Relaxed structures: amorphous Zr67Cu26Ni7

A learned potential made each cell by melting and quenching, and DFT then relaxed it at 0 K.

A cell of the glass, with its volume free (26 Cu, 7 Ni and 67 Zr atoms), relaxed in r2SCAN:
100
Lattice="12.449 0 0 0 12.449 0 0 0 12.449" pbc="T T T"
Zr 8.675 9.321 0.05
Zr 5.847 4.329 0.081
Zr 11.42 4.586 0.148
Zr 6.4 7.361 0.103
Zr 10.715 11.423 0.334
Ni 6.259 0.683 0.44
Zr 5.87 10.664 0.662
Zr 1.066 11.024 0.732
Zr 0.282 1.688 0.821
Zr 2.816 3.494 1.01
Zr 3.444 0.467 1.321
Zr 8.815 3.49 1.353
Zr 11.49 8.317 1.368
Zr 3.506 8.799 1.389
Zr 1.397 6.308 1.479
Zr 8.389 0.212 1.738
Zr 9.071 6.477 1.724
Zr 5.623 2.374 2.245
Zr 4.201 5.74 2.474
Ni 1.263 9.108 2.499
Zr 5.748 8.503 2.98
Zr 8.282 9.684 3.041
Zr 11.928 4.583 3.069
Zr 6.86 5.035 3.137
Zr 10.836 1.726 3.235
Zr 10.939 10.93 3.199
Cu 0.94 12.121 3.16
Zr 6.093 12.023 3.534
Zr 1.725 2.149 3.609
Cu 8.044 2.215 3.633
Zr 3.454 10.909 3.769
Cu 0.632 7.125 3.912
Cu 4.115 3.56 4.062
Ni 4.146 1.089 4.349
Zr 10.559 7.589 4.317
Zr 9.38 4.374 4.618
Zr 3.158 8.017 4.603
Zr 2.03 4.999 4.915
Zr 0.606 9.788 4.855
Zr 8.705 12.432 4.869
Zr 7.649 7.281 5.067
Cu 2.085 0.007 5.474
Zr 6.187 2.523 5.482
Zr 11.786 0.19 5.627
Zr 4.957 5.793 5.684
Zr 5.865 9.814 5.679
Cu 11.739 5.641 5.789
Zr 12.283 3.096 5.989
Zr 9.174 9.784 6.016
Zr 2.906 2.438 6.491
Zr 0.996 7.484 6.779
Zr 4.797 0.14 6.901
Zr 8.992 2.114 6.87
Zr 7.442 4.847 7.03
Zr 2.793 10.021 7.101
Cu 10.146 4.38 7.404
Zr 9.962 7.187 7.45
Zr 11.865 10.093 7.547
Cu 4.983 3.716 7.679
Cu 4.186 7.77 7.669
Cu 10.177 12.205 7.762
Zr 1.085 0.258 7.987
Zr 2.876 5.28 8.028
Zr 6.955 8.257 7.976
Zr 7.517 11.751 8.037
Cu 11.323 2.125 8.316
Ni 5.269 10.297 8.268
Cu 1.307 2.853 8.69
Zr 12.234 5.249 8.725
Cu 3.768 1.821 9.024
Zr 6.616 2.349 9.113
Ni 8.624 5.713 9.079
Cu 3.325 11.688 9.118
Cu 11.9 8.008 9.228
Ni 9.07 1.289 9.38
Zr 5.887 5.864 9.634
Zr 9.646 9.759 9.575
Zr 1.968 7.436 9.701
Zr 1.22 10.343 9.937
Zr 9.661 3.605 10.09
Zr 11.44 12.393 10.137
Cu 4.169 3.879 10.247
Ni 7.778 7.625 10.292
Zr 4.505 8.975 10.341
Cu 6.965 9.949 10.346
Zr 5.409 12.214 10.42
Cu 12.131 2.566 10.632
Zr 1.622 4.325 10.915
Zr 2.104 0.912 10.984
Zr 10.093 6.929 10.959
Zr 8.371 12.204 11.163
Cu 11.677 9.305 11.335
Cu 0.195 6.753 11.499
Cu 7.621 2.333 11.643
Cu 8.171 5.205 11.619
Cu 4.61 2.029 11.705
Cu 3.302 10.896 11.758
Zr 3.702 6.299 11.855
Cu 10.177 1.75 12.139
Cu 1.609 8.588 12.142

A cell of the glass, with its volume free (26 Cu, 7 Ni and 67 Zr atoms), relaxed in r2SCAN:
100
Lattice="12.4552 0 0 0 12.4552 0 0 0 12.4552" pbc="T T T"
Ni 11.563 8.62 0.039
Zr 11.695 0.422 0.272
Cu 1.443 2.319 0.418
Zr 11.363 6.231 0.445
Zr 6.91 12.064 0.436
Zr 8.487 7.914 0.743
Cu 5.96 9.445 1.039
Zr 8.109 2.416 1.061
Zr 5.546 4.185 1.136
Zr 11.461 3.187 1.233
Zr 4.147 1.127 1.263
Cu 1.642 12.449 1.41
Zr 1.432 7.942 1.668
Ni 8.263 10.184 1.793
Zr 2.577 4.978 1.891
Zr 3.428 10.459 1.919
Cu 6.97 6.114 2.176
Zr 11.723 10.345 2.151
Zr 9.341 12.396 2.328
Zr 9.392 5.032 2.421
Zr 4.684 7.572 2.499
Cu 12.011 0.715 2.893
Cu 6.341 1.257 2.861
Zr 1.683 2.335 2.947
Zr 10.319 7.765 3.058
Ni 7.155 8.494 3.089
Cu 4.451 2.95 3.428
Zr 6.028 11.08 3.418
Zr 12.301 5.257 3.612
Zr 7.16 3.612 3.831
Cu 4.854 5.355 3.754
Ni 2.294 6.557 3.886
Zr 1.487 11.538 4.021
Zr 10.354 2.56 4.121
Cu 2.973 8.884 4.064
Zr 0.324 8.688 4.598
Zr 8.72 9.937 4.651
Zr 7.51 6.529 4.802
Zr 3.669 0.76 4.867
Ni 9.727 5.167 4.895
Zr 11.216 11.569 4.925
Zr 8.231 0.682 5.059
Zr 2.654 4.275 5.179
Cu 5.883 1.916 5.422
Zr 0.692 1.923 5.517
Zr 5.985 8.757 5.552
Cu 5.485 4.353 5.848
Cu 0.773 6.348 5.932
Zr 3.722 6.942 6.023
Zr 3.505 10.41 6.043
Zr 10.293 7.383 6.104
Zr 8.41 3.635 6.545
Zr 6.173 11.63 6.511
Zr 11.441 4.326 6.735
Zr 10.789 1.105 7.108
Cu 2.995 2.504 7.138
Cu 8.871 11.593 7.237
Zr 0.993 11.94 7.254
Zr 1.276 8.587 7.519
Zr 10.94 9.962 7.54
Zr 6.354 6.113 7.749
Cu 4.009 4.715 7.808
Zr 8.028 8.928 7.877
Zr 5.767 2.581 7.993
Cu 9.154 6.044 8.137
Zr 3.908 0.243 8.219
Cu 8.247 1.353 8.227
Zr 1.468 5.308 8.317
Cu 11.652 7.085 8.322
Zr 5.181 9.409 8.432
Zr 0.773 2.431 8.626
Cu 10.376 2.56 9.176
Zr 3.525 7.146 9.167
Zr 6.85 11.876 9.437
Cu 3.37 2.99 9.534
Zr 2.342 10.399 9.499
Zr 7.997 3.856 9.565
Cu 9.331 10.719 9.554
Zr 11.812 12.172 9.822
Zr 11.254 4.958 9.954
Cu 11.856 9.488 10.002
Cu 7.175 6.869 10.081
Zr 9.822 7.754 10.266
Zr 5.086 4.921 10.554
Zr 0.909 7.427 10.737
Zr 2.253 0.825 10.867
Zr 9.121 0.97 10.992
Cu 12.077 2.399 11.015
Zr 7.054 9.325 11.01
Zr 5.783 1.863 11.08
Zr 1.475 4.502 11.341
Zr 4.448 11.366 11.481
Ni 9.877 3.35 11.663
Zr 8.19 5.197 12.011
Zr 3.73 8.501 12.003
Cu 3.596 3.231 12.103
Zr 1.143 10.361 12.096
Zr 9.894 10.521 12.075
Ni 3.46 6.035 12.306
Cu 5.942 6.899 12.441

A cell of the glass, with its volume free (26 Cu, 7 Ni and 67 Zr atoms), relaxed in r2SCAN:
100
Lattice="12.4515 0 0 0 12.4515 0 0 0 12.4515" pbc="T T T"
Zr 1.482 0.024 0.006
Cu 3.054 2.497 0.267
Zr 11.328 7.416 0.29
Ni 6.047 11.227 0.316
Zr 7.659 0.718 0.452
Zr 5.777 3.192 0.784
Zr 1.677 5.449 0.82
Zr 8.094 5.562 0.793
Zr 4.994 6.264 0.848
Zr 11.059 0.805 0.862
Ni 2.043 7.966 1.127
Zr 4.29 0.344 1.35
Cu 8.725 8.303 1.323
Zr 11.291 4.478 1.44
Zr 11.212 10.204 1.566
Zr 4.17 9.303 1.741
Cu 1.595 10.333 1.91
Zr 1.19 2.397 2.071
Cu 3.566 4.078 2.147
Zr 8.675 3.019 2.553
Cu 10.089 6.549 2.565
Zr 7.025 10.523 2.659
Zr 0.196 7.632 2.968
Zr 6.401 7.557 3.006
Zr 6.488 1.205 3.215
Cu 11.227 2.282 3.3
Zr 3.374 6.494 3.313
Zr 9.479 12.397 3.328
Zr 0.212 12.232 3.391
Zr 6.003 4.469 3.452
Cu 1.307 4.725 3.552
Zr 3.67 2.054 3.845
Cu 8.405 5.621 3.928
Zr 9.071 8.52 3.914
Cu 2.395 8.929 3.986
Zr 3.105 11.63 3.999
Cu 4.776 9.559 4.346
Cu 10.916 10.183 4.265
Zr 11.11 4.886 4.519
Zr 0.91 2.551 5.182
Cu 11.096 7.478 5.25
Ni 8.411 10.968 5.216
Cu 7.951 0.931 5.382
Cu 6.387 6.095 5.445
Cu 10.375 1.888 5.52
Ni 5.649 2.291 5.612
Zr 8.169 3.462 5.608
Zr 3.647 4.294 5.695
Zr 0.464 9.507 5.699
Zr 5.674 11.91 5.757
Cu 11.183 11.945 5.807
Zr 1.373 6.415 5.904
Zr 4.198 7.523 5.966
Zr 6.868 9.019 5.986
Cu 1.224 12.149 6.074
Zr 8.736 6.394 6.616
Zr 3.154 10.382 6.719
Cu 11.2 3.9 6.897
Zr 9.875 9.43 6.866
Zr 3.262 1.307 7
Zr 9.286 0.126 7.553
Zr 12.21 1.356 7.586
Ni 7.27 10.928 7.701
Zr 6.184 4.47 7.766
Zr 11.512 6.479 7.782
Cu 6.226 7.038 7.779
Zr 6.505 1.467 7.923
Zr 1.45 3.938 7.935
Zr 12.033 10.899 8.434
Zr 9.149 3.267 8.509
Zr 3.426 6.165 8.497
Ni 4.744 11.85 8.49
Zr 1.559 8.587 8.57
Cu 4.139 3.18 8.691
Zr 4.862 9.206 8.869
Zr 7.924 8.623 9.097
Cu 8.31 5.861 9.203
Zr 2.174 11.806 9.335
Cu 11.731 3.51 9.388
Cu 9.46 10.874 9.53
Cu 1.794 1.981 9.729
Zr 10.942 8.451 9.985
Cu 8.488 1.007 10.15
Zr 6.746 11.496 10.162
Zr 11.209 0.676 10.34
Zr 0.804 6.13 10.338
Zr 6.805 3.181 10.539
Zr 6.068 6.175 10.483
Zr 4.351 1.163 10.659
Zr 10.362 5.356 10.73
Zr 3.424 4.384 10.95
Zr 3.349 7.508 11.241
Cu 8.717 7.469 11.39
Ni 11.352 10.815 11.361
Zr 3.847 10.663 11.497
Zr 0.978 9.507 11.608
Zr 0.364 3.029 11.712
Zr 9.559 2.938 11.964
Zr 6.402 8.743 12.104
Zr 8.976 10.383 12.127

A cell of the glass, with its volume free (26 Cu, 7 Ni and 67 Zr atoms), relaxed in r2SCAN:
100
Lattice="12.4465 0 0 0 12.4465 0 0 0 12.4465" pbc="T T T"
Zr 5.004 3.763 0.029
Zr 2.325 5.318 0.019
Cu 5.644 1.115 0.066
Zr 11.762 5.356 0.143
Cu 6.886 8.094 0.267
Zr 0.355 0.698 0.82
Zr 8.147 0.068 0.991
Zr 3.372 12.4 0.999
Zr 9.969 2.748 1.066
Ni 0.642 3.381 1.066
Cu 1.149 10.385 1.142
Cu 7.342 3.087 1.305
Zr 10.756 10.19 1.33
Zr 5.837 10.514 1.43
Cu 4.735 8.118 1.709
Cu 11.441 7.582 1.828
Zr 1.914 7.689 1.887
Zr 6.361 5.803 2
Ni 3.789 5.544 2.081
Cu 10.556 0.272 2.225
Zr 9.455 5.496 2.202
Zr 2.887 2.987 2.335
Zr 8.343 8.461 2.481
Zr 5.914 1.365 2.756
Zr 0.47 5.321 3.01
Zr 3.191 9.966 3.207
Cu 0.221 9.308 3.33
Zr 12.26 2.403 3.402
Cu 8.055 11.258 3.355
Zr 0.532 11.965 3.447
Cu 7.867 3.792 3.551
Cu 6.098 8.816 3.844
Zr 8.975 1.491 3.927
Zr 3.379 0.441 4.015
Zr 4.445 6.944 4.204
Cu 2.783 4.876 4.337
Zr 10.66 7.629 4.381
Zr 5.404 4.014 4.528
Zr 10.488 10.968 4.591
Zr 7.761 6.283 4.729
Zr 10.514 4.336 4.754
Zr 5.915 11.182 4.863
Zr 1.44 7.46 5.009
Cu 5.857 1.406 5.526
Cu 3.416 2.603 5.569
Zr 8.339 9.192 5.598
Cu 1.441 1.065 5.775
Zr 1.029 3.766 5.943
Zr 1.027 10.555 5.864
Zr 11.222 1.329 6.147
Zr 3.667 9.18 6.224
Zr 7.99 3.134 6.323
Cu 11.992 6.252 6.47
Zr 8.411 12.113 6.581
Ni 6.268 5.303 6.693
Zr 3.826 12.247 6.778
Zr 3.651 5.825 6.966
Zr 6.139 7.822 6.976
Zr 11.169 8.903 7.066
Cu 5.028 3.256 7.277
Zr 10.717 4.175 7.574
Cu 1.493 7.499 7.622
Zr 8.982 6.649 7.72
Cu 1.06 12.354 7.919
Ni 8.598 9.557 8.122
Zr 6.074 10.557 8.063
Cu 1.267 5.037 8.182
Zr 6.349 1.168 8.308
Zr 2.875 1.913 8.352
Zr 10.894 11.661 8.496
Zr 9.386 1.67 8.734
Ni 3.03 10.912 8.727
Zr 0.055 2.349 8.978
Zr 6.977 4.276 9.008
Zr 0.843 9.593 9.018
Zr 3.947 8.519 9.147
Ni 5.613 6.369 9.202
Zr 11.778 6.653 9.331
Zr 3.702 4.58 9.742
Cu 2.062 6.794 10.005
Zr 7.34 8.181 10.013
Zr 10.327 9.354 10.073
Ni 5.056 2.393 10.179
Zr 7.902 11.62 10.157
Zr 9.903 4.312 10.36
Zr 4.602 12.208 10.37
Cu 0.736 4.524 10.453
Zr 1.525 12.185 10.59
Zr 7.701 2.17 11.153
Cu 5.802 9.911 11.231
Zr 10.359 0.347 11.42
Zr 2.473 2.333 11.528
Cu 11.94 2.637 11.538
Cu 12.176 10.704 11.519
Zr 4.762 6.899 11.735
Zr 7.583 5.326 11.812
Zr 0.477 8.122 11.782
Zr 3.165 9.693 11.966
Zr 9.717 7.478 12.115
Cu 8.375 9.995 12.301

A cell of the glass, with its volume free (26 Cu, 7 Ni and 67 Zr atoms), relaxed in r2SCAN:
100
Lattice="12.4347 0 0 0 12.4347 0 0 0 12.4347" pbc="T T T"
Zr 5.358 11.846 0.165
Zr 0.344 12.283 0.231
Zr 11.149 4.438 0.327
Zr 11.217 7.385 0.256
Zr 9.985 1.381 0.456
Zr 0.793 9.473 0.642
Cu 3.805 5.977 0.913
Cu 8.016 3.128 1.148
Zr 3.998 8.811 1.054
Cu 2.833 11.318 1.214
Zr 4.884 3.526 1.51
Zr 1.84 3.917 1.467
Zr 8.055 11.289 1.617
Zr 1.553 6.884 1.869
Zr 9.103 5.94 2.072
Zr 6.221 6.706 2.088
Cu 6.419 9.364 2.193
Zr 12.211 2.041 2.261
Zr 6.531 1.211 2.383
Zr 2.825 1.19 2.531
Zr 9.163 8.778 2.643
Zr 10.983 11.307 2.753
Cu 9.673 3.326 2.88
Cu 1.139 11.379 2.976
Cu 9.411 0.978 3.052
Zr 4.718 11.183 3.178
Zr 11.892 8.32 3.34
Zr 11.723 5.052 3.37
Zr 6.952 4.222 3.657
Zr 3.85 5.463 3.783
Cu 4.855 8.215 3.812
Zr 2.405 9.215 3.899
Ni 8.067 11.701 4.304
Cu 0.083 0.693 4.482
Zr 4.702 2.475 4.551
Zr 1.435 3.19 4.704
Cu 11.067 2.672 4.955
Zr 6.686 9.678 5.038
Zr 7.894 1.781 5.083
Cu 9.47 4.532 5.114
Zr 1.316 6.568 5.061
Cu 10.439 6.779 5.081
Zr 7.7 6.856 5.103
Zr 2.435 0.056 5.237
Zr 9.661 9.632 5.508
Zr 0.133 10.515 5.647
Zr 10.323 0.198 5.718
Ni 3.992 10.045 5.841
Zr 5.407 12.305 5.98
Cu 5.317 4.66 6.119
Ni 2.814 4.757 6.248
Zr 4.382 7.263 6.358
Cu 7.573 4.454 6.579
Zr 12.047 4.77 6.787
Cu 1.984 8.798 6.765
Zr 3.224 2.09 7.128
Zr 11.678 7.862 7.173
Zr 7.92 11.94 7.435
Zr 0.184 1.262 7.5
Zr 9.542 2.677 7.487
Ni 6.735 6.862 7.477
Zr 6.32 2.232 7.688
Cu 8.402 8.752 7.667
Zr 2.406 11.18 7.902
Zr 9.287 5.954 8.007
Zr 5.77 9.431 7.975
Zr 10.832 10.811 8.103
Zr 2.078 6.571 8.224
Cu 4.134 4.68 8.267
Ni 11.357 3.43 9.019
Ni 3.311 9.038 8.956
Zr 1.661 3.697 9.075
Zr 6.622 4.92 9.219
Cu 4.76 6.976 9.244
Cu 2.252 0.997 9.521
Ni 7.839 1.332 9.502
Cu 4.273 2.522 9.528
Zr 5.139 12.29 9.509
Zr 0.428 9.162 9.741
Zr 11.877 5.946 9.752
Cu 7.29 7.585 9.823
Zr 10.184 0.541 9.871
Zr 9.936 8.461 9.884
Cu 0.323 11.97 9.873
Zr 7.852 10.741 10.227
Zr 9.223 3.421 10.498
Zr 5.32 9.321 10.86
Cu 9.315 6.128 11.028
Zr 2.74 10.856 10.981
Zr 3.946 4.606 11.095
Zr 0.037 2.33 11.156
Zr 2.468 7.559 11.155
Zr 6.242 2.371 11.354
Cu 1.251 5.135 11.593
Cu 5.346 6.895 11.706
Cu 7.885 0.394 11.806
Zr 3.178 1.622 11.976
Zr 10.333 10.481 12.145
Zr 7.156 5.109 12.222
Zr 7.96 8.38 12.427

A cell of the glass, with its volume free (26 Cu, 7 Ni and 67 Zr atoms), relaxed in r2SCAN:
100
Lattice="12.4439 0 0 0 12.4439 0 0 0 12.4439" pbc="T T T"
Zr 0.901 11.947 0.013
Zr 2.957 6.946 0.16
Zr 9.817 8.167 0.172
Zr 10.26 0.785 0.429
Zr 5.583 4.703 0.42
Cu 2.697 9.799 0.419
Cu 3.572 3.089 0.658
Zr 10.656 5.105 0.879
Zr 8.111 3.041 1.006
Zr 3.928 0.061 1.088
Cu 7.529 9.536 1.12
Zr 7.262 12.29 1.173
Zr 0.28 9.091 1.277
Zr 1.401 1.969 1.831
Cu 0.682 6.281 1.809
Zr 4.888 9.459 1.764
Cu 11.254 2.745 1.852
Zr 7.88 6.438 1.885
Cu 5.026 6.777 1.909
Cu 11.96 12.055 2.345
Zr 9.804 10.387 2.399
Zr 5.302 2.304 2.582
Zr 3.112 4.655 2.906
Zr 10.701 7.368 3.058
Zr 2.425 11.117 3.105
Cu 6.42 4.654 3.232
Zr 2.315 7.714 3.194
Zr 9.343 0.99 3.267
Zr 9.46 4.148 3.517
Zr 5.752 11.898 3.65
Zr 0.111 4.619 3.757
Zr 7.315 8.915 3.794
Cu 3.206 1.099 3.857
Zr 12.386 1.517 4.176
Cu 7.324 2.393 4.152
Zr 12.427 10.004 4.233
Ni 8.051 6.517 4.439
Ni 4.697 9.483 4.389
Zr 5.13 6.856 4.476
Cu 8.311 11.199 4.662
Cu 4.654 4.059 5.072
Cu 0.093 7.42 5.248
Zr 10.705 12.115 5.543
Cu 3.728 11.624 5.567
Zr 2.262 2.787 5.685
Zr 2.332 5.853 5.705
Zr 9.81 9.102 5.71
Zr 10.191 5.952 5.78
Zr 2.506 9.015 5.764
Zr 5.127 1.399 5.94
Zr 7.286 4.378 5.94
Zr 10.317 2.783 6.151
Zr 1.277 12.189 6.22
Zr 7.984 0.855 6.323
Zr 6.101 10.658 6.407
Cu 0.074 4.203 6.491
Cu 4.907 5.83 6.888
Zr 7.472 7.548 6.862
Cu 4.841 8.272 6.893
Zr 12.395 9.697 7.413
Cu 0.076 1.8 7.666
Ni 7.454 2.781 7.935
Zr 0.067 6.674 7.903
Ni 10.184 7.737 7.914
Zr 4.858 3.475 8.003
Cu 11.13 12.071 8.032
Zr 3.158 10.393 8.124
Zr 8.704 10.669 8.145
Zr 3.307 0.964 8.312
Zr 8.985 4.984 8.46
Zr 3.174 7.102 8.614
Zr 1.54 3.881 8.732
Ni 11.313 3.88 8.687
Zr 6.444 0.224 8.908
Zr 9.571 1.628 8.95
Zr 6.084 6.204 9.301
Zr 5.983 9.48 9.285
Zr 0.861 11.957 9.472
Zr 8.51 7.887 9.867
Zr 10.978 9.41 10.025
Zr 7.13 3.631 10.405
Cu 1.397 6.133 10.388
Cu 10.68 12.183 10.444
Zr 3.857 4.605 10.527
Zr 11.06 5.972 10.463
Zr 1.268 8.912 10.492
Zr 12.049 2.279 10.822
Zr 3.675 11.401 10.835
Cu 3.988 8.708 10.855
Zr 2.53 1.772 11.12
Cu 9.74 3.549 11.096
Cu 8.261 1.184 11.196
Zr 8.3 10.815 11.175
Zr 5.582 1.634 11.544
Cu 8.338 5.695 11.633
Ni 5.848 10.512 11.877
Zr 6.301 7.74 11.984
Ni 12.42 7.112 12.169
Zr 1.223 4.391 12.439
Cu 11.002 10.691 12.373
